Relaxed point defects in Ba2CaSeO6 (Fm-3m)

Each is one defect in a periodic cell, named by the atoms that it adds and removes. Nearby atoms may have rearranged, and its site needn't be the most stable one. Unless it was free, the lattice is the bulk crystal's, which may come from another functional.

Se in place of one Ba atom (Ba11Ca6O36Se7, charge +1, atomic moments summing to 0.9 μB), loosely relaxed in r2SCAN:
60
Lattice="8.2033 4.1017 -4.1017 4.1017 -8.2033 -4.1017 -4.1017 -4.1017 -8.2033" pbc="T T T"
Ba 6.152 -6.128 -14.319
O 8.573 -6.307 -12.657
O 2.311 -8.155 -12.391
O 5.915 -8.14 -12.372
O 4.107 -6.346 -12.365
Se 4.088 -8.182 -12.339
Ca 4.049 -4.101 -12.327
O 6.282 -4.105 -12.327
O 4.095 -1.767 -12.25
O 4.162 -8.145 -10.561
O -0.01 -4.109 -10.474
O 8.216 -4.118 -10.41
Ba 2.069 -6.17 -10.302
Ba 6.147 -2.182 -10.271
Ba 2.003 -2.101 -10.272
O 4.396 0.1 -10.275
Ba 6.101 -6.103 -10.235
O -0.043 -8.021 -10.074
O 4.077 -4.117 -10.027
O 6.193 0.094 -8.463
Ca 4.047 -8.258 -8.352
Se 0.023 -7.992 -8.252
O -2.328 -4.132 -8.337
O 0.065 -1.768 -8.28
O 1.845 -8.02 -8.2
O 8.189 -6.38 -8.189
O 4.109 -5.954 -8.217
Se 4.079 -4.157 -8.202
O 2.259 -4.143 -8.201
O 5.907 -4.112 -8.204
Ca 8.2 -4.098 -8.18
Ca -0.066 -3.984 -8.167
O 4.07 -2.36 -8.2
O 8.125 -1.768 -8.212
O -0.082 -6.262 -8.149
O 10.558 -4.098 -8.085
Ca 3.891 -0.257 -7.993
O 8.06 0.01 -6.472
O 4.08 -4.142 -6.385
Ba 2.058 -6.139 -6.206
Ba 6.176 -6.119 -6.175
Ba 6.09 2.076 -6.163
Ba 1.975 -2.084 -6.13
Ba 6.149 -2.107 -6.119
O 4.009 -8.258 -6.029
O 8.228 -4.061 -5.963
O 0.077 -4.132 -5.902
O 4.082 0.034 -5.889
Se -2.632 -2.868 -5.558
Se 4.115 -8.205 -4.307
O 4.102 -6.449 -4.162
Ca 4.212 -4.164 -4.07
Se 0.149 -4.103 -4.133
O 1.883 -4.144 -4.051
O 0.02 -2.336 -4.126
O 4.086 -1.816 -4.127
O 2.265 -0.002 -4.097
Se 4.079 -0.001 -4.081
O 5.896 0.016 -4.115
Ba 2.078 -2.033 -2.093

Se in place of one Ca atom (Ba12Ca5O36Se7, charge +4), loosely relaxed in r2SCAN:
60
Lattice="8.2033 4.1017 -4.1017 4.1017 -8.2033 -4.1017 -4.1017 -4.1017 -8.2033" pbc="T T T"
Ba 6.185 -6.196 -14.421
Se 4.082 -8.217 -12.554
O 2.321 -8.206 -12.315
O 5.85 -8.2 -12.312
O 4.081 -6.453 -12.321
O 8.239 -5.848 -12.329
Ca 4.096 -4.109 -12.327
O 6.291 -4.107 -12.332
Se 7.99 -4.095 -12.331
Se 4.096 -0.007 -12.263
O 4.102 -1.843 -12.24
O -0.04 -4.128 -10.562
O 8.237 -4.103 -10.584
O 4.085 0 -10.443
Ba 2.062 -10.244 -10.256
Ba 2.068 -2.025 -10.301
Ba 6.116 -2.005 -10.312
Ba 2.079 -6.217 -10.2
Ba 6.076 -6.22 -10.207
O 4.087 -8.209 -10.134
O 0.05 -8.195 -9.979
O 4.081 -4.155 -9.968
Se 4.087 -8.217 -8.423
Ca 8.196 -4.204 -8.311
O 2.346 -8.217 -8.162
O 4.086 -6.47 -8.167
O 8.139 -6.486 -8.22
O 0.036 -6.44 -8.218
Ca -0.009 -4.103 -8.221
O 2.332 -4.135 -8.21
O 5.841 -4.149 -8.222
O 10.464 -4.128 -8.161
Se 4.087 -3.889 -8.213
O 4.1 -2.178 -8.219
O 8.181 -1.945 -8.228
O -0.001 -1.767 -8.205
Se 8.2 -0.239 -8.224
O 6.439 0.018 -8.213
Ca 4.095 0.085 -8.189
O -2.269 -4.109 -8.144
O 4.097 -4.128 -6.454
O 8.195 0.001 -6.466
Ba 2.145 -6.257 -6.213
Ba 6.042 -6.266 -6.201
Ba 6.137 -2.074 -6.17
Ba 6.261 2.14 -6.228
O 8.181 -4.114 -6.057
Ba 1.978 -2.02 -6.104
O -0.004 -4.069 -5.87
O 4.03 -0.03 -5.871
O 4.104 -8.223 -5.83
O 4.083 -6.377 -4.058
O 1.752 -4.084 -4.11
Ca 4.089 -4.122 -4.107
O -0.004 -1.755 -4.067
O 4.046 -1.787 -4.12
O 1.733 -0.005 -4.071
Se 4.294 -0.027 -4.117
O 5.995 -0.035 -4.13
Ba 1.952 -1.961 -2.115

Se in place of one Ca atom (Ba12Ca5O36Se7, charge +2), loosely relaxed in r2SCAN:
60
Lattice="8.2033 4.1017 -4.1017 4.1017 -8.2033 -4.1017 -4.1017 -4.1017 -8.2033" pbc="T T T"
Ba 6.173 -6.201 -14.402
Se 4.08 -8.216 -12.517
O 2.328 -8.214 -12.271
O 5.845 -8.2 -12.277
O 4.084 -6.456 -12.281
O 8.215 -5.872 -12.326
Ca 4.044 -4.108 -12.309
O 6.28 -4.117 -12.327
Se 7.984 -4.111 -12.323
O 4.096 -1.831 -12.259
Se 4.091 -0.003 -12.257
O 8.229 -4.117 -10.574
O 0.043 -4.11 -10.473
O 4.081 0.003 -10.438
Ba 2.035 -10.274 -10.278
Ba 2.062 -2.092 -10.278
Ba 6.069 -2.055 -10.262
Ba 6.075 -6.226 -10.153
Ba 2.062 -6.135 -10.223
O 4.102 -8.207 -10.052
O 0.021 -8.211 -9.976
O 4.08 -4.06 -10.035
Se 3.963 -8.345 -8.336
Ca 8.189 -4.18 -8.279
O 2.245 -8.207 -8.195
O 0.019 -6.453 -8.209
O 8.247 -6.402 -8.215
O 4.095 -5.833 -8.197
Ca 0.001 -4.102 -8.21
Se 4.091 -4.059 -8.204
O 5.92 -4.056 -8.226
O 10.468 -4.1 -8.159
O 2.266 -4.049 -8.183
O 4.099 -2.242 -8.205
O 8.206 -1.917 -8.222
O -0.01 -1.763 -8.171
Se 8.203 -0.211 -8.219
Ca 4.086 0.014 -8.177
O 6.438 0.023 -8.221
O -2.276 -4.103 -8.135
O 8.195 0.015 -6.458
O 4.111 -4.056 -6.369
Ba 2.151 -6.203 -6.218
Ba 6.056 -6.246 -6.245
Ba 6.071 -2.068 -6.163
Ba 2.065 -2.035 -6.131
Ba 6.179 2.065 -6.142
O 8.183 -4.105 -6.018
O 0.008 -4.07 -5.867
O 4.14 -0.015 -5.936
O 4.105 -8.193 -5.823
O 1.761 -4.076 -4.095
Ca 4.102 -4.097 -4.107
O 0.004 -1.859 -4.092
O 4.142 -1.843 -4.096
O 2.363 -0.01 -4.098
Se 4.138 -0.016 -4.103
O 5.941 -0.025 -4.114
O 4.09 -6.368 -4.04
Ba 1.997 -1.947 -2.106

Se in place of one Ca atom (Ba12Ca5O36Se7, charge +5, atomic moments summing to 0.9 μB), loosely relaxed in r2SCAN:
60
Lattice="8.2033 4.1017 -4.1017 4.1017 -8.2033 -4.1017 -4.1017 -4.1017 -8.2033" pbc="T T T"
Ba 6.178 -6.184 -14.416
Se 4.086 -8.215 -12.571
O 2.324 -8.205 -12.323
O 5.851 -8.199 -12.32
O 4.082 -6.454 -12.325
O 8.26 -5.84 -12.331
Ca 4.095 -4.106 -12.326
O 6.29 -4.108 -12.329
Se 7.986 -4.094 -12.331
Se 4.095 -0.009 -12.251
O 4.102 -1.835 -12.229
O -0.047 -4.128 -10.564
O 8.243 -4.102 -10.585
O 4.085 0.001 -10.451
Ba 2.05 -10.253 -10.286
Ba 2.062 -2.032 -10.3
Ba 6.121 -2.013 -10.312
Ba 2.062 -6.203 -10.234
Ba 6.088 -6.205 -10.243
O 4.091 -8.206 -10.129
O 0.052 -8.191 -9.978
O 4.08 -4.164 -9.966
Se 4.088 -8.227 -8.433
Ca 8.187 -4.207 -8.315
O 8.122 -6.489 -8.22
O 0.052 -6.442 -8.216
O 5.837 -4.162 -8.225
O -2.281 -4.108 -8.154
Ca -0.004 -4.105 -8.226
O 2.336 -4.148 -8.211
O 10.474 -4.127 -8.168
Se 4.088 -3.88 -8.217
O 4.101 -2.174 -8.226
O 8.178 -1.947 -8.232
O 0.002 -1.765 -8.211
Se 8.199 -0.245 -8.227
O 6.444 0.037 -8.217
Ca 4.096 0.089 -8.192
O 2.365 -8.22 -8.142
O 4.083 -6.501 -8.136
O 4.098 -4.133 -6.46
O 8.197 0.005 -6.471
Ba 2.129 -6.24 -6.173
Ba 6.055 -6.249 -6.163
Ba 6.139 -2.07 -6.173
Ba 6.251 2.125 -6.191
O 8.186 -4.113 -6.07
Ba 1.995 -2.036 -6.139
O -0.006 -4.068 -5.874
O 4.022 -0.028 -5.871
O 4.103 -8.221 -5.82
O 1.747 -4.073 -4.119
Ca 4.09 -4.121 -4.109
O 4.029 -1.782 -4.122
O -0.005 -1.742 -4.054
Se 4.296 -0.027 -4.119
O 5.994 -0.034 -4.132
O 4.085 -6.384 -4.048
O 1.712 -0.007 -4.042
Ba 1.968 -1.981 -2.08

Se in place of one Ca atom (Ba12Ca5O36Se7, charge +3, atomic moments summing to 0.8 μB), loosely relaxed in r2SCAN:
60
Lattice="8.2033 4.1017 -4.1017 4.1017 -8.2033 -4.1017 -4.1017 -4.1017 -8.2033" pbc="T T T"
Ba 6.184 -6.178 -14.418
Se 4.082 -8.217 -12.56
O 2.326 -8.206 -12.309
O 5.846 -8.203 -12.314
O 4.082 -6.456 -12.319
O 8.23 -5.873 -12.333
Ca 4.089 -4.108 -12.327
O 6.317 -4.11 -12.333
Se 8.037 -4.101 -12.331
Se 4.096 -0.007 -12.258
O 4.098 -1.845 -12.241
O 8.231 -4.107 -10.566
O -0.036 -4.122 -10.539
O 4.081 -0.005 -10.443
Ba 2.069 -2.054 -10.305
Ba 6.118 -2.024 -10.304
Ba 2.069 -10.239 -10.243
Ba 2.077 -6.21 -10.198
Ba 6.083 -6.22 -10.203
O 4.095 -8.208 -10.088
O 0.036 -8.199 -9.999
O 4.081 -4.15 -9.996
Se 4.086 -8.22 -8.374
Ca 8.198 -4.176 -8.308
O 2.248 -8.207 -8.188
O 8.157 -6.455 -8.222
O 0.027 -6.428 -8.216
O 4.096 -6.334 -8.189
Ca -0.015 -4.107 -8.221
O 2.307 -4.136 -8.209
O 5.867 -4.14 -8.226
O 10.463 -4.124 -8.155
Se 4.086 -3.97 -8.216
O 4.095 -2.233 -8.218
O 8.185 -1.901 -8.226
O -0.003 -1.765 -8.204
Se 8.201 -0.178 -8.223
O 6.421 0.016 -8.213
Ca 4.09 0.05 -8.196
O -2.273 -4.11 -8.138
O 4.102 -4.133 -6.433
O 8.194 0.004 -6.448
Ba 6.041 -6.267 -6.214
Ba 2.142 -6.246 -6.218
Ba 6.118 -2.058 -6.18
Ba 6.245 2.132 -6.226
O 8.179 -4.112 -6.059
Ba 1.987 -2.02 -6.101
O -0.002 -4.072 -5.888
O 4.048 -0.024 -5.901
O 4.1 -8.218 -5.826
O 1.77 -4.083 -4.109
Ca 4.093 -4.121 -4.109
O -0.003 -1.854 -4.088
O 4.056 -1.807 -4.125
O 1.868 -0.007 -4.093
Se 4.226 -0.023 -4.12
O 5.955 -0.032 -4.129
O 4.083 -6.377 -4.048
Ba 1.96 -1.966 -2.114

Se in place of one Ca atom (Ba12Ca5O36Se7, charge +1, atomic moments summing to 0.9 μB), relaxed in r2SCAN:
60
Lattice="8.2033 4.1017 -4.1017 4.1017 -8.2033 -4.1017 -4.1017 -4.1017 -8.2033" pbc="T T T"
Ba 6.158 -6.157 -14.423
Se 4.081 -8.216 -12.506
O 2.333 -8.22 -12.264
O 5.841 -8.204 -12.263
O 4.084 -6.458 -12.269
O 8.228 -5.873 -12.314
Ca 4.051 -4.109 -12.293
O 6.296 -4.124 -12.317
Se 8.002 -4.112 -12.32
O 4.089 -1.83 -12.259
Se 4.089 -0.005 -12.268
O 8.244 -4.109 -10.571
O 0.033 -4.101 -10.48
O 4.074 0.004 -10.451
Ba 2.053 -10.315 -10.256
Ba 2.064 -2.085 -10.282
Ba 6.08 -6.216 -10.157
Ba 2.06 -6.129 -10.228
Ba 6.09 -2.021 -10.247
O 4.095 -8.172 -10.055
O 0.04 -8.223 -9.973
O 4.083 -4.059 -10.034
Se 3.952 -8.29 -8.333
Ca 8.195 -4.161 -8.279
O 2.229 -8.168 -8.196
O 0.016 -6.455 -8.225
O 8.234 -6.392 -8.217
O 4.104 -5.824 -8.195
O -2.281 -4.114 -8.152
Ca -0.004 -4.108 -8.226
O 2.266 -4.053 -8.196
Se 4.092 -4.051 -8.207
O 10.466 -4.095 -8.168
O 5.926 -4.043 -8.229
O 4.08 -2.245 -8.207
O 8.206 -1.906 -8.222
O -0.009 -1.766 -8.169
Se 8.204 -0.173 -8.218
Ca 4.061 0.011 -8.182
O 6.313 -0.045 -8.222
O 4.12 -4.047 -6.378
O 8.197 -0.069 -6.33
Ba 2.128 -6.163 -6.191
Ba 6.052 -6.248 -6.243
Ba 6.094 -2.028 -6.183
Ba 6.196 2.036 -6.158
Ba 2.045 -2.073 -6.108
O 0.009 -4.151 -5.986
O 8.188 -4.107 -6.01
O 4.122 -0.01 -5.928
O 4.101 -8.201 -5.834
O 4.111 -6.378 -4.05
O 1.891 -4.149 -4.089
Ca 4.133 -4.101 -4.108
O -0.005 -1.79 -4.09
O 4.143 -1.836 -4.091
O 2.351 -0.011 -4.093
Se 4.128 -0.013 -4.103
O 5.931 -0.009 -4.105
Ba 1.977 -1.991 -2.12

One O vacancy (Ba26Ca13O77Se13, charge +2), loosely relaxed in r2SCAN:
129
Lattice="12.305 0 -4.1017 4.1017 -12.305 0 0 4.1017 -12.305" pbc="T T T"
O 12.332 -4.109 -14.59
O 8.233 0.01 -14.585
Ba 10.272 -6.134 -14.363
Ba 10.271 -2.057 -14.358
Ba 14.336 -6.095 -14.305
Ba 10.234 1.994 -14.307
O 12.344 -8.201 -14.129
O 8.216 -4.109 -14.124
O 12.319 0.004 -14.126
Ca 8.375 -8.202 -12.305
O 10.539 -8.2 -12.31
Se 12.355 -8.2 -12.314
O 14.172 -8.203 -12.336
O 4.298 -6.471 -12.306
O 12.346 -6.383 -12.315
O 8.166 -5.949 -12.308
Ca 4.127 -4.079 -12.305
O 6.395 -4.099 -12.307
Se 8.209 -4.109 -12.306
O 10.022 -4.137 -12.307
Ca 12.312 -4.093 -12.296
O 8.223 -2.294 -12.306
O 4.127 -1.805 -12.302
O 12.319 -1.814 -12.308
O 2.297 0.001 -12.303
Se 4.112 0.01 -12.302
O 5.925 0.039 -12.301
Ca 8.213 -0.01 -12.291
O 10.501 0.002 -12.309
Se 12.317 -0.004 -12.304
O 4.066 1.849 -12.304
O 12.32 1.819 -12.313
O 8.244 2.286 -12.314
O 4.305 -8.203 -10.576
O 12.353 -8.2 -10.504
O 8.215 -4.109 -10.489
O 4.117 0.011 -10.484
O 12.322 0.004 -10.491
Ba 2.07 -2.057 -10.25
Ba 10.267 -2.049 -10.256
Ba 10.275 2.05 -10.252
Ba 6.204 -6.065 -10.172
Ba 10.281 -6.137 -10.247
Ba 14.38 -6.147 -10.25
Ba 6.171 -2.04 -10.248
Ba 2.107 1.964 -10.166
Ba 6.185 2.042 -10.24
O 8.167 -8.203 -10.055
O 4.117 -4.107 -10.025
O 12.322 -4.096 -10.016
O 8.237 0.001 -10.006
O 12.332 -10.483 -8.193
O 8.218 -10.021 -8.213
Ca 4.135 -8.202 -8.187
O 6.4 -8.202 -8.203
Se 8.214 -8.202 -8.217
O 10.027 -8.204 -8.247
Ca 12.314 -8.192 -8.22
O 14.606 -8.202 -8.202
O 8.218 -6.385 -8.216
O 4.118 -5.922 -8.211
O 12.323 -5.913 -8.201
O 2.299 -4.103 -8.206
Se 4.115 -4.1 -8.202
O 5.938 -4.103 -8.207
Ca 8.224 -4.098 -8.202
O 10.502 -4.097 -8.2
Se 12.319 -4.102 -8.205
O 4.123 -2.288 -8.205
O 12.319 -2.28 -8.195
O 8.231 -1.816 -8.189
O 1.835 -0.001 -8.205
Ca 4.132 -0.011 -8.187
O 6.411 0.001 -8.195
Se 8.225 0.002 -8.191
O 10.05 0.002 -8.169
Ca 12.326 0 -8.22
O 8.231 -8.201 -6.402
O 4.124 -4.105 -6.391
O 12.32 -4.094 -6.382
O 8.226 0.002 -6.373
Ba 6.172 -10.252 -6.154
Ba 10.263 -10.249 -6.162
Ba 14.328 -10.198 -6.205
Ba 10.279 -6.154 -6.16
Ba 14.376 -6.156 -6.157
Ba 2.065 -2.057 -6.162
Ba 6.165 -2.058 -6.15
Ba 10.233 -2.101 -6.201
Ba 6.181 -6.15 -6.145
O 4.125 -8.204 -5.917
O 12.33 -8.211 -5.925
O 8.235 -4.092 -5.919
O 4.118 -0.001 -5.905
O 8.209 -10.485 -4.094
O 4.118 -10.02 -4.094
O 12.329 -10.028 -4.103
Se 4.118 -8.198 -4.103
O 5.941 -8.201 -4.1
Ca 8.235 -8.186 -4.117
O 10.514 -8.206 -4.105
Se 12.328 -8.21 -4.105
O 14.153 -8.231 -4.107
O 4.125 -6.388 -4.099
O 12.341 -6.396 -4.106
O 8.244 -5.906 -4.102
O 1.836 -4.099 -4.098
Ca 4.133 -4.112 -4.113
O 6.415 -4.096 -4.101
Se 8.23 -4.094 -4.1
O 10.055 -4.074 -4.101
Ca 12.331 -4.122 -4.102
O 8.232 -2.275 -4.101
O 4.106 -1.817 -4.092
O 12.499 -1.731 -4.102
O 2.287 0.001 -4.104
Se 4.098 0.001 -4.091
O 5.907 0 -4.06
Ca 8.15 0.002 -4.1
O 10.466 0.003 -4.1
Se 12.157 0.001 -4.101
O 4.117 -8.205 -2.281
O 4.054 0.001 -2.252
Ba 6.203 -10.162 -2.138
Ba 6.179 -6.138 -2.053
Ba 2.102 -2.138 -2.139
Ba 6.174 -2.067 -2.056
O 4.118 -4.092 -1.815
O 0.198 0.001 -1.729

One Ca vacancy (Ba26Ca12O78Se13, charge -2), relaxed in r2SCAN:
129
Lattice="12.305 0 -4.1017 4.1017 -12.305 0 0 4.1017 -12.305" pbc="T T T"
O 12.307 -4.097 -14.595
O 8.202 0.006 -14.566
Ba 14.362 -6.151 -14.359
Ba 10.252 -2.05 -14.355
Ba 10.252 2.054 -14.362
Ba 10.253 -6.152 -14.35
O 12.301 -8.196 -14.121
O 12.305 -0.001 -14.117
O 5.919 -8.204 -12.305
Ca 8.202 -8.2 -12.299
O 10.482 -8.198 -12.304
Se 12.295 -8.193 -12.297
O 14.117 -8.203 -12.304
O 4.102 -6.386 -12.306
O 12.302 -6.382 -12.303
O 8.203 -5.933 -12.344
Ca 4.108 -4.103 -12.302
O 6.375 -4.105 -12.346
Se 8.203 -4.105 -12.328
O 10.029 -4.105 -12.344
Ca 12.291 -4.1 -12.299
O 14.565 -4.101 -12.312
O 8.203 -2.277 -12.345
O 4.102 -1.822 -12.3
O 12.302 -1.819 -12.301
O 2.286 -0.003 -12.297
Se 4.109 -0.01 -12.295
O 5.92 -0.004 -12.302
Ca 8.202 -0.006 -12.292
O 10.483 -0.002 -12.302
Se 12.294 -0.008 -12.295
O 4.102 1.812 -12.305
O 12.297 1.816 -12.302
O 8.198 2.289 -12.307
O 8.202 -4.104 -10.559
O 4.101 -8.203 -10.487
O 12.3 -8.2 -10.486
O 4.103 -0.003 -10.483
O 12.3 -0.001 -10.483
Ba 14.355 -6.15 -10.255
Ba 2.056 -2.051 -10.254
Ba 10.253 2.045 -10.253
Ba 2.048 2.058 -10.252
Ba 6.151 2.05 -10.252
Ba 6.237 -6.068 -10.17
Ba 10.165 -6.065 -10.166
Ba 6.24 -2.14 -10.167
Ba 10.167 -2.139 -10.164
O 8.199 -8.244 -10.031
O 4.062 -4.102 -10.035
O 12.345 -4.101 -10.027
O 8.206 0.038 -10.029
O 12.312 -10.464 -8.204
Ca 4.104 -8.197 -8.205
O 6.372 -8.242 -8.203
Se 8.2 -8.226 -8.203
O 10.027 -8.244 -8.204
Ca 12.298 -8.19 -8.205
O 14.594 -8.206 -8.208
O 8.201 -6.457 -8.205
O 4.06 -5.929 -8.207
O 12.344 -5.928 -8.2
Se 4.078 -4.102 -8.207
O 5.847 -4.102 -8.206
O 10.559 -4.101 -8.201
Se 12.328 -4.101 -8.2
O 4.062 -2.276 -8.207
O 12.346 -2.274 -8.2
O 8.205 -1.746 -8.202
O 1.812 0.003 -8.199
Ca 4.108 -0.013 -8.202
O 6.379 0.04 -8.203
Se 8.206 0.023 -8.203
O 10.034 0.038 -8.203
Ca 12.302 -0.007 -8.202
O 4.094 2.261 -8.202
O 8.2 -8.242 -6.377
O 4.061 -4.102 -6.379
O 12.344 -4.101 -6.372
O 8.207 0.041 -6.376
Ba 10.255 -10.254 -6.155
Ba 14.358 -10.261 -6.154
Ba 6.153 -10.248 -6.154
Ba 14.35 -6.152 -6.153
Ba 6.239 -6.064 -6.243
Ba 10.166 -6.063 -6.24
Ba 2.051 -2.053 -6.152
Ba 6.241 -2.138 -6.241
Ba 10.17 -2.135 -6.237
O 4.106 -8.203 -5.924
O 12.303 -8.2 -5.923
O 4.106 -0.003 -5.92
O 12.306 0 -5.919
O 8.204 -4.099 -5.848
O 8.208 -10.493 -4.099
O 4.109 -10.019 -4.105
O 12.304 -10.016 -4.102
Se 4.112 -8.196 -4.112
O 5.923 -8.201 -4.105
Ca 8.204 -8.197 -4.115
O 10.486 -8.199 -4.104
Se 12.297 -8.193 -4.112
O 14.12 -8.2 -4.11
O 4.104 -6.385 -4.106
O 12.304 -6.381 -4.107
O 8.203 -5.926 -4.062
O 1.841 -4.102 -4.095
Ca 4.115 -4.103 -4.108
O 6.377 -4.098 -4.063
Se 8.203 -4.098 -4.079
O 10.031 -4.098 -4.061
Ca 12.298 -4.1 -4.104
O 8.203 -2.27 -4.063
O 4.104 -1.822 -4.104
O 12.304 -1.818 -4.101
O 2.289 0 -4.103
Se 4.111 -0.01 -4.109
O 5.924 -0.005 -4.103
Ca 8.205 -0.003 -4.108
O 10.487 0.001 -4.102
O 4.102 -8.202 -2.289
O 4.105 -0.008 -2.286
Ba 6.154 -6.153 -2.051
Ba 6.153 -2.051 -2.057
Ba 6.154 -10.257 -2.045
Ba 2.044 -2.052 -2.048
O 8.204 -8.21 -1.841
O 4.099 -4.106 -1.812
Se 0 0 0
